Relaxed structures: P42/mnm IrO2(100) on Cmc21 ZrGeTe4(010)

6 cells of IrO2(100) on 2 of ZrGeTe4(010), with [01-2] along [100]; the film is strained by +3.2% and +1.3% in the plane and −2.8% along its normal. The learned potential PET-MAD placed the film on the substrate, for up to three pairs of terminations. DFT then relaxed up to 6 Å on each side of the interface, with the rest of the substrate held and the rest of the film rigid, and the same atoms of each slab alone.

The strained slab of P42/mnm IrO2(100) alone (36 Ir and 72 O atoms), relaxed in r2SCAN+rVV10:
108
Lattice="7.9903 0 0 0 11.0912 0 0 0 25.92" pbc="T T F"
O 6.445 1.512 6.638
O 1.118 3.36 6.639
O 3.781 5.209 6.638
O 6.445 7.057 6.638
O 1.118 8.906 6.638
O 3.782 10.754 6.638
Ir 5.508 0.032 7.541
Ir 0.18 1.881 7.542
Ir 2.844 3.729 7.542
Ir 5.507 5.578 7.541
Ir 0.18 7.426 7.542
Ir 2.844 9.275 7.542
O 7.366 0.201 8.336
O 2.038 2.05 8.335
O 4.702 3.899 8.336
O 7.365 5.747 8.335
O 2.039 7.596 8.335
O 4.702 9.444 8.335
O 4.676 1.147 8.865
O 7.34 2.996 8.865
O 2.013 4.844 8.865
O 4.676 6.693 8.865
O 7.34 8.542 8.865
O 2.013 10.39 8.865
Ir 2.85 0.923 9.697
Ir 5.513 2.771 9.697
Ir 0.186 4.62 9.697
Ir 2.85 6.468 9.697
Ir 5.513 8.317 9.697
Ir 0.186 10.165 9.698
O 1.025 0.693 10.528
O 3.689 2.542 10.529
O 6.352 4.39 10.528
O 1.025 6.239 10.528
O 3.689 8.088 10.528
O 6.352 9.936 10.528
O 6.355 1.614 11.048
O 1.028 3.462 11.048
O 3.692 5.311 11.048
O 6.355 7.159 11.048
O 1.029 9.008 11.048
O 3.692 10.856 11.048
Ir 0.192 1.838 11.877
Ir 2.855 3.686 11.877
Ir 5.519 5.535 11.877
Ir 0.192 7.383 11.877
Ir 2.855 9.232 11.877
Ir 5.518 11.08 11.877
O 7.356 0.197 12.679
O 2.029 2.045 12.679
O 4.692 3.894 12.679
O 7.356 5.742 12.679
O 2.029 7.591 12.679
O 4.692 9.44 12.679
O 4.692 1.125 13.246
O 7.355 2.974 13.246
O 2.028 4.822 13.246
O 4.692 6.671 13.246
O 7.355 8.52 13.246
O 2.028 10.368 13.246
Ir 2.852 0.923 14.05
Ir 5.516 2.771 14.05
Ir 0.189 4.62 14.05
Ir 2.852 6.468 14.05
Ir 5.516 8.317 14.05
Ir 0.189 10.166 14.05
O 1.021 0.7 14.892
O 3.685 2.548 14.892
O 6.348 4.397 14.892
O 1.021 6.246 14.892
O 3.685 8.094 14.892
O 6.348 9.943 14.892
O 6.355 1.621 15.39
O 1.028 3.469 15.39
O 3.692 5.318 15.39
O 6.355 7.167 15.39
O 1.028 9.015 15.39
O 3.692 10.864 15.39
Ir 5.514 0.001 16.239
Ir 0.188 1.849 16.239
Ir 2.851 3.698 16.239
Ir 5.514 5.547 16.239
Ir 0.188 7.395 16.239
Ir 2.851 9.244 16.239
O 7.317 0.258 17.119
O 1.991 2.106 17.119
O 4.654 3.955 17.119
O 7.317 5.803 17.119
O 1.991 7.652 17.119
O 4.654 9.501 17.119
O 4.692 1.137 17.576
O 7.356 2.985 17.576
O 2.029 4.834 17.576
O 4.692 6.682 17.576
O 7.356 8.531 17.576
O 2.029 10.38 17.576
Ir 2.837 0.959 18.394
Ir 5.5 2.808 18.394
Ir 0.173 4.656 18.394
Ir 2.837 6.505 18.394
Ir 5.5 8.353 18.394
Ir 0.173 10.202 18.394
O 1.181 0.494 19.356
O 3.845 2.342 19.356
O 6.508 4.191 19.356
O 1.181 6.039 19.356
O 3.845 7.888 19.356
O 6.508 9.736 19.356
